Relaxed structures from a DFT study of Mo(PF3)6 adsorbed on Si-terminated tetragonal MoSi2(112)

They can include metastable forms and reference structures, such as a clean host or a free molecule. Learned potentials proposed many of the starting structures, and made any amorphous part.

A slab (F18Mo33P6Si80), relaxed in rev-vdW-DF2 with the first 64 atoms held:
137
Lattice="12.8556 0 0 -0.0108 12.8556 0 0 0 30" pbc="T T F"
Si 0.033 0.033 6
Si 6.461 0.033 6
Si 3.244 3.247 6
Si 9.672 3.247 6
Si 0.028 6.461 6
Si 6.456 6.461 6
Si 3.239 9.675 6
Si 9.667 9.675 6
Si 4.03 0.817 6.673
Si 10.458 0.817 6.673
Si 0.814 4.031 6.673
Si 7.242 4.031 6.673
Si 4.025 7.245 6.673
Si 10.453 7.245 6.673
Si 0.808 10.459 6.673
Si 7.236 10.459 6.673
Mo 1.63 1.631 7.321
Mo 8.058 1.631 7.321
Mo 4.841 4.845 7.321
Mo 11.269 4.845 7.321
Mo 1.624 8.059 7.321
Mo 8.052 8.059 7.321
Mo 4.836 11.273 7.321
Mo 11.263 11.273 7.321
Si 5.657 2.445 7.968
Si 12.085 2.445 7.968
Si 2.44 5.659 7.968
Si 8.868 5.659 7.968
Si 5.652 8.873 7.968
Si 12.079 8.873 7.968
Si 2.435 12.087 7.968
Si 8.863 12.087 7.968
Si 0.015 0.015 8.641
Si 6.443 0.015 8.641
Si 3.226 3.229 8.641
Si 9.654 3.229 8.641
Si 0.01 6.443 8.641
Si 6.438 6.443 8.641
Si 3.221 9.657 8.641
Si 9.649 9.657 8.641
Mo 4.042 0.829 9.289
Mo 10.47 0.829 9.289
Mo 0.826 4.043 9.289
Mo 7.253 4.043 9.289
Mo 4.037 7.257 9.289
Mo 10.465 7.257 9.289
Mo 0.82 10.471 9.289
Mo 7.248 10.471 9.289
Si 1.642 1.643 9.937
Si 8.069 1.643 9.937
Si 4.853 4.857 9.937
Si 11.281 4.857 9.937
Si 1.636 8.071 9.937
Si 8.064 8.071 9.937
Si 4.847 11.285 9.937
Si 11.275 11.285 9.937
Si 5.639 2.427 10.609
Si 12.066 2.427 10.609
Si 2.422 5.641 10.609
Si 8.85 5.641 10.609
Si 5.633 8.855 10.609
Si 12.061 8.855 10.609
Si 2.417 12.069 10.609
Si 8.845 12.069 10.609
Mo 0.025 0.023 11.255
Mo 6.451 0.023 11.256
Mo 3.235 3.237 11.257
Mo 9.663 3.237 11.256
Mo 0.019 6.451 11.257
Mo 6.447 6.451 11.258
Mo 3.23 9.664 11.258
Mo 9.658 9.664 11.257
Si 10.451 0.817 11.847
Si 7.235 4.03 11.848
Si 4.017 7.244 11.849
Si 0.8 10.46 11.849
Si 7.228 10.459 11.847
Si 4.023 0.816 11.851
Si 0.806 4.03 11.85
Si 10.446 7.244 11.85
Si 1.64 1.623 12.734
Si 8.07 1.624 12.738
Si 4.852 4.837 12.733
Si 11.279 4.837 12.734
Si 8.064 8.05 12.732
Si 1.635 8.051 12.734
Si 4.846 11.265 12.733
Si 11.276 11.268 12.738
Mo 5.614 2.402 13.171
Mo 12.042 2.402 13.17
Mo 2.398 5.616 13.172
Mo 8.826 5.617 13.172
Mo 5.609 8.829 13.171
Mo 12.037 8.83 13.172
Mo 2.393 12.044 13.173
Mo 8.82 12.043 13.168
Si 3.263 3.203 13.855
Si 9.69 3.204 13.854
Si 0.047 6.417 13.855
Si 6.474 6.419 13.855
Si 3.259 9.632 13.856
Si 9.688 9.631 13.853
Si 0.04 12.846 13.853
Si 6.469 12.844 13.85
Si 4.107 0.622 14.332
Si 10.527 0.625 14.321
Si 0.889 3.833 14.331
Si 7.309 3.844 14.326
Si 10.529 7.05 14.331
Si 4.098 7.051 14.327
Si 0.884 10.263 14.328
Si 7.316 10.258 14.321
F 7.943 1.451 16.781
F 11.473 11.391 16.93
F 9.374 10.322 17.298
F 12.272 1.287 17.39
F 10.439 2.813 17.363
F 7.107 12.15 17.369
P 7.843 0.52 18.05
P 10.433 11.179 18.096
P 11.08 1.736 18.32
F 6.559 1.184 18.69
F 11.169 9.975 18.809
F 11.899 2.736 19.233
Mo 9.726 0.142 19.442
F 8.562 3.283 20.087
F 0.134 12.358 20.136
F 8.623 9.944 20.59
F 6.842 11.521 20.605
P 8.416 11.503 20.728
P 8.951 1.923 20.794
P 11.579 12.542 20.826
F 7.626 1.735 21.632
F 11.593 11.221 21.69
F 9.845 2.527 21.94
F 12.035 0.686 21.957
F 8.506 11.591 22.302

A slab (F18Mo33P6Si80), relaxed in rev-vdW-DF2 with the first 64 atoms held:
137
Lattice="12.8556 0 0 -0.0108 12.8556 0 0 0 30" pbc="T T F"
Si 0.033 0.033 6
Si 6.461 0.033 6
Si 3.244 3.247 6
Si 9.672 3.247 6
Si 0.028 6.461 6
Si 6.456 6.461 6
Si 3.239 9.675 6
Si 9.667 9.675 6
Si 4.03 0.817 6.673
Si 10.458 0.817 6.673
Si 0.814 4.031 6.673
Si 7.242 4.031 6.673
Si 4.025 7.245 6.673
Si 10.453 7.245 6.673
Si 0.808 10.459 6.673
Si 7.236 10.459 6.673
Mo 1.63 1.631 7.321
Mo 8.058 1.631 7.321
Mo 4.841 4.845 7.321
Mo 11.269 4.845 7.321
Mo 1.624 8.059 7.321
Mo 8.052 8.059 7.321
Mo 4.836 11.273 7.321
Mo 11.263 11.273 7.321
Si 5.657 2.445 7.968
Si 12.085 2.445 7.968
Si 2.44 5.659 7.968
Si 8.868 5.659 7.968
Si 5.652 8.873 7.968
Si 12.079 8.873 7.968
Si 2.435 12.087 7.968
Si 8.863 12.087 7.968
Si 0.015 0.015 8.641
Si 6.443 0.015 8.641
Si 3.226 3.229 8.641
Si 9.654 3.229 8.641
Si 0.01 6.443 8.641
Si 6.438 6.443 8.641
Si 3.221 9.657 8.641
Si 9.649 9.657 8.641
Mo 4.042 0.829 9.289
Mo 10.47 0.829 9.289
Mo 0.826 4.043 9.289
Mo 7.253 4.043 9.289
Mo 4.037 7.257 9.289
Mo 10.465 7.257 9.289
Mo 0.82 10.471 9.289
Mo 7.248 10.471 9.289
Si 1.642 1.643 9.937
Si 8.069 1.643 9.937
Si 4.853 4.857 9.937
Si 11.281 4.857 9.937
Si 1.636 8.071 9.937
Si 8.064 8.071 9.937
Si 4.847 11.285 9.937
Si 11.275 11.285 9.937
Si 5.639 2.427 10.609
Si 12.066 2.427 10.609
Si 2.422 5.641 10.609
Si 8.85 5.641 10.609
Si 5.633 8.855 10.609
Si 12.061 8.855 10.609
Si 2.417 12.069 10.609
Si 8.845 12.069 10.609
Mo 0.022 0.025 11.257
Mo 6.452 0.022 11.257
Mo 3.236 3.235 11.257
Mo 9.661 3.239 11.257
Mo 0.019 6.45 11.256
Mo 6.446 6.453 11.254
Mo 3.228 9.667 11.254
Mo 9.659 9.664 11.257
Si 10.458 0.809 11.849
Si 0.806 4.032 11.848
Si 7.24 4.024 11.847
Si 0.81 10.45 11.848
Si 4.022 0.817 11.85
Si 4.024 7.238 11.851
Si 10.445 7.245 11.851
Si 7.228 10.458 11.85
Si 1.638 1.626 12.734
Si 8.053 1.639 12.736
Si 11.276 4.841 12.735
Si 4.838 4.855 12.741
Si 1.622 8.067 12.742
Si 8.06 8.055 12.737
Si 4.843 11.268 12.737
Si 11.259 11.28 12.736
Mo 5.617 2.402 13.172
Mo 12.041 2.405 13.171
Mo 2.4 5.615 13.167
Mo 8.826 5.619 13.172
Mo 5.608 8.832 13.169
Mo 12.039 8.83 13.171
Mo 2.392 12.047 13.172
Mo 8.822 12.043 13.171
Si 6.416 6.468 13.848
Si 3.198 9.681 13.849
Si 12.849 0.044 13.854
Si 3.253 3.207 13.853
Si 9.634 3.255 13.854
Si 0.036 6.419 13.85
Si 9.674 9.634 13.854
Si 6.458 12.848 13.854
Si 4.079 0.656 14.334
Si 10.297 0.864 14.33
Si 0.865 3.868 14.328
Si 7.092 4.07 14.326
Si 10.502 7.085 14.335
Si 3.867 7.287 14.333
Si 7.282 10.297 14.333
Si 0.641 10.513 14.328
F 1.495 8.116 16.783
F 5.269 5.351 16.968
F 3.183 4.23 17.24
F 3.957 9.575 17.293
F 0.809 5.909 17.367
F 5.869 8.149 17.351
P 1.468 7.173 18.046
P 4.185 5.107 18.087
P 4.652 8.549 18.269
F 0.155 7.755 18.706
F 4.922 3.917 18.823
F 5.412 9.607 19.167
Mo 3.386 6.902 19.419
F 2.087 9.992 20.049
F 6.685 6.365 20.074
F 2.465 3.813 20.625
F 0.601 5.29 20.613
P 2.173 5.361 20.735
P 5.285 6.557 20.784
P 2.54 8.655 20.762
F 1.23 8.414 21.61
F 5.348 5.285 21.718
F 5.734 7.627 21.848
F 3.413 9.306 21.899
F 2.26 5.482 22.306

A slab (F18Mo33P6Si80), relaxed in rev-vdW-DF2 with the first 64 atoms held:
137
Lattice="12.8556 0 0 -0.0108 12.8556 0 0 0 30" pbc="T T F"
Si 0.033 0.033 6
Si 6.461 0.033 6
Si 3.244 3.247 6
Si 9.672 3.247 6
Si 0.028 6.461 6
Si 6.456 6.461 6
Si 3.239 9.675 6
Si 9.667 9.675 6
Si 4.03 0.817 6.673
Si 10.458 0.817 6.673
Si 0.814 4.031 6.673
Si 7.242 4.031 6.673
Si 4.025 7.245 6.673
Si 10.453 7.245 6.673
Si 0.808 10.459 6.673
Si 7.236 10.459 6.673
Mo 1.63 1.631 7.321
Mo 8.058 1.631 7.321
Mo 4.841 4.845 7.321
Mo 11.269 4.845 7.321
Mo 1.624 8.059 7.321
Mo 8.052 8.059 7.321
Mo 4.836 11.273 7.321
Mo 11.263 11.273 7.321
Si 5.657 2.445 7.968
Si 12.085 2.445 7.968
Si 2.44 5.659 7.968
Si 8.868 5.659 7.968
Si 5.652 8.873 7.968
Si 12.079 8.873 7.968
Si 2.435 12.087 7.968
Si 8.863 12.087 7.968
Si 0.015 0.015 8.641
Si 6.443 0.015 8.641
Si 3.226 3.229 8.641
Si 9.654 3.229 8.641
Si 0.01 6.443 8.641
Si 6.438 6.443 8.641
Si 3.221 9.657 8.641
Si 9.649 9.657 8.641
Mo 4.042 0.829 9.289
Mo 10.47 0.829 9.289
Mo 0.826 4.043 9.289
Mo 7.253 4.043 9.289
Mo 4.037 7.257 9.289
Mo 10.465 7.257 9.289
Mo 0.82 10.471 9.289
Mo 7.248 10.471 9.289
Si 1.642 1.643 9.937
Si 8.069 1.643 9.937
Si 4.853 4.857 9.937
Si 11.281 4.857 9.937
Si 1.636 8.071 9.937
Si 8.064 8.071 9.937
Si 4.847 11.285 9.937
Si 11.275 11.285 9.937
Si 5.639 2.427 10.609
Si 12.066 2.427 10.609
Si 2.422 5.641 10.609
Si 8.85 5.641 10.609
Si 5.633 8.855 10.609
Si 12.061 8.855 10.609
Si 2.417 12.069 10.609
Si 8.845 12.069 10.609
Mo 0.024 0.023 11.258
Mo 6.452 0.024 11.255
Mo 3.236 3.237 11.258
Mo 9.663 3.237 11.258
Mo 6.446 6.449 11.256
Mo 0.019 6.451 11.258
Mo 3.229 9.664 11.257
Mo 9.659 9.665 11.255
Si 4.024 0.816 11.848
Si 10.451 0.816 11.85
Si 0.806 4.031 11.849
Si 4.018 7.245 11.848
Si 10.443 7.246 11.848
Si 7.235 4.03 11.85
Si 0.801 10.458 11.85
Si 7.231 10.457 11.855
Si 1.641 1.623 12.734
Si 8.068 1.623 12.734
Si 4.851 4.836 12.73
Si 11.28 4.837 12.733
Si 1.635 8.051 12.733
Si 8.063 8.055 12.741
Si 4.848 11.265 12.736
Si 11.274 11.264 12.735
Mo 5.615 2.402 13.173
Mo 12.043 2.402 13.171
Mo 2.398 5.616 13.171
Mo 8.826 5.616 13.171
Mo 5.61 8.83 13.165
Mo 12.037 8.83 13.173
Mo 2.393 12.044 13.171
Mo 8.82 12.044 13.168
Si 6.468 12.844 13.849
Si 3.264 3.205 13.856
Si 9.691 3.203 13.856
Si 0.05 6.418 13.856
Si 6.475 6.417 13.851
Si 3.259 9.63 13.854
Si 9.682 9.634 13.853
Si 0.041 12.846 13.856
Si 4.1 0.628 14.326
Si 10.53 0.623 14.329
Si 0.888 3.836 14.326
Si 7.317 3.837 14.331
Si 4.104 7.049 14.325
Si 10.532 7.045 14.323
Si 0.883 10.266 14.331
Si 7.301 10.275 14.341
F 7.029 7.616 16.904
F 4.843 11.193 16.921
F 7.322 12.605 17.167
F 9.21 8.514 17.255
F 4.437 8.885 17.349
F 9.366 11.384 17.341
P 7.875 8.273 18.062
P 4.988 10.159 18.102
P 8.096 11.714 18.213
F 8.308 6.932 18.777
F 3.652 10.535 18.864
F 8.736 0.041 19.053
Mo 6.96 10 19.41
F 5.338 7.033 19.848
F 5.437 0.119 20.063
P 5.856 8.305 20.631
F 10.015 10.829 20.768
P 6.098 11.731 20.772
F 9.667 8.482 20.889
P 8.815 9.809 20.866
F 4.528 8.621 21.417
F 7.08 12.531 21.714
F 6.615 7.544 21.788
F 4.967 11.453 21.831
F 8.563 9.924 22.42

A slab (F18Mo33P6Si80), relaxed in rev-vdW-DF2 with the first 64 atoms held:
137
Lattice="12.8556 0 0 -0.0108 12.8556 0 0 0 30" pbc="T T F"
Si 0.033 0.033 6
Si 6.461 0.033 6
Si 3.244 3.247 6
Si 9.672 3.247 6
Si 0.028 6.461 6
Si 6.456 6.461 6
Si 3.239 9.675 6
Si 9.667 9.675 6
Si 4.03 0.817 6.673
Si 10.458 0.817 6.673
Si 0.814 4.031 6.673
Si 7.242 4.031 6.673
Si 4.025 7.245 6.673
Si 10.453 7.245 6.673
Si 0.808 10.459 6.673
Si 7.236 10.459 6.673
Mo 1.63 1.631 7.321
Mo 8.058 1.631 7.321
Mo 4.841 4.845 7.321
Mo 11.269 4.845 7.321
Mo 1.624 8.059 7.321
Mo 8.052 8.059 7.321
Mo 4.836 11.273 7.321
Mo 11.263 11.273 7.321
Si 5.657 2.445 7.968
Si 12.085 2.445 7.968
Si 2.44 5.659 7.968
Si 8.868 5.659 7.968
Si 5.652 8.873 7.968
Si 12.079 8.873 7.968
Si 2.435 12.087 7.968
Si 8.863 12.087 7.968
Si 0.015 0.015 8.641
Si 6.443 0.015 8.641
Si 3.226 3.229 8.641
Si 9.654 3.229 8.641
Si 0.01 6.443 8.641
Si 6.438 6.443 8.641
Si 3.221 9.657 8.641
Si 9.649 9.657 8.641
Mo 4.042 0.829 9.289
Mo 10.47 0.829 9.289
Mo 0.826 4.043 9.289
Mo 7.253 4.043 9.289
Mo 4.037 7.257 9.289
Mo 10.465 7.257 9.289
Mo 0.82 10.471 9.289
Mo 7.248 10.471 9.289
Si 1.642 1.643 9.937
Si 8.069 1.643 9.937
Si 4.853 4.857 9.937
Si 11.281 4.857 9.937
Si 1.636 8.071 9.937
Si 8.064 8.071 9.937
Si 4.847 11.285 9.937
Si 11.275 11.285 9.937
Si 5.639 2.427 10.609
Si 12.066 2.427 10.609
Si 2.422 5.641 10.609
Si 8.85 5.641 10.609
Si 5.633 8.855 10.609
Si 12.061 8.855 10.609
Si 2.417 12.069 10.609
Si 8.845 12.069 10.609
Mo 0.023 0.024 11.258
Mo 6.451 0.024 11.258
Mo 3.234 3.238 11.257
Mo 9.662 3.238 11.258
Mo 0.017 6.452 11.257
Mo 6.446 6.452 11.255
Mo 3.229 9.667 11.254
Mo 9.656 9.666 11.258
Si 10.458 0.809 11.849
Si 0.814 4.024 11.848
Si 7.24 4.025 11.847
Si 4.024 7.238 11.849
Si 0.809 10.45 11.848
Si 4.03 0.81 11.85
Si 10.452 7.238 11.85
Si 7.235 10.451 11.851
Si 1.622 1.642 12.733
Si 8.05 1.642 12.733
Si 4.834 4.858 12.738
Si 11.261 4.856 12.732
Si 1.619 8.072 12.739
Si 8.044 8.07 12.734
Si 4.827 11.284 12.734
Si 11.255 11.284 12.733
Mo 5.614 2.403 13.172
Mo 12.041 2.403 13.171
Mo 2.397 5.617 13.168
Mo 8.826 5.617 13.172
Mo 5.608 8.83 13.169
Mo 12.036 8.831 13.171
Mo 2.392 12.045 13.172
Mo 8.82 12.044 13.172
Si 6.417 0.052 13.856
Si 12.846 0.057 13.856
Si 3.2 3.267 13.854
Si 9.631 3.267 13.855
Si 6.412 6.479 13.851
Si 12.84 6.481 13.853
Si 3.195 9.694 13.851
Si 9.623 9.694 13.855
Si 3.834 0.894 14.331
Si 10.261 0.893 14.327
Si 0.618 4.107 14.324
Si 7.056 4.098 14.324
Si 3.83 7.317 14.326
Si 10.259 7.32 14.331
Si 0.603 10.542 14.325
Si 7.038 10.534 14.331
F 1.603 8.271 16.829
F 4.954 5.096 16.857
F 2.827 4.123 17.314
F 0.712 6.119 17.331
F 5.955 7.778 17.341
F 4.222 9.419 17.325
P 3.95 4.939 18.064
P 1.484 7.289 18.056
P 4.801 8.304 18.278
F 0.228 7.967 18.738
F 4.661 3.71 18.759
F 5.689 9.252 19.183
Mo 3.363 6.797 19.418
F 6.603 5.961 20.072
F 2.397 10.001 20.07
F 2.152 3.809 20.607
F 0.431 5.451 20.597
P 2.003 5.376 20.724
P 5.216 6.237 20.779
P 2.711 8.621 20.775
F 1.385 8.513 21.626
F 5.162 4.926 21.656
F 5.738 7.219 21.893
F 3.65 9.172 21.912
F 2.095 5.481 22.296
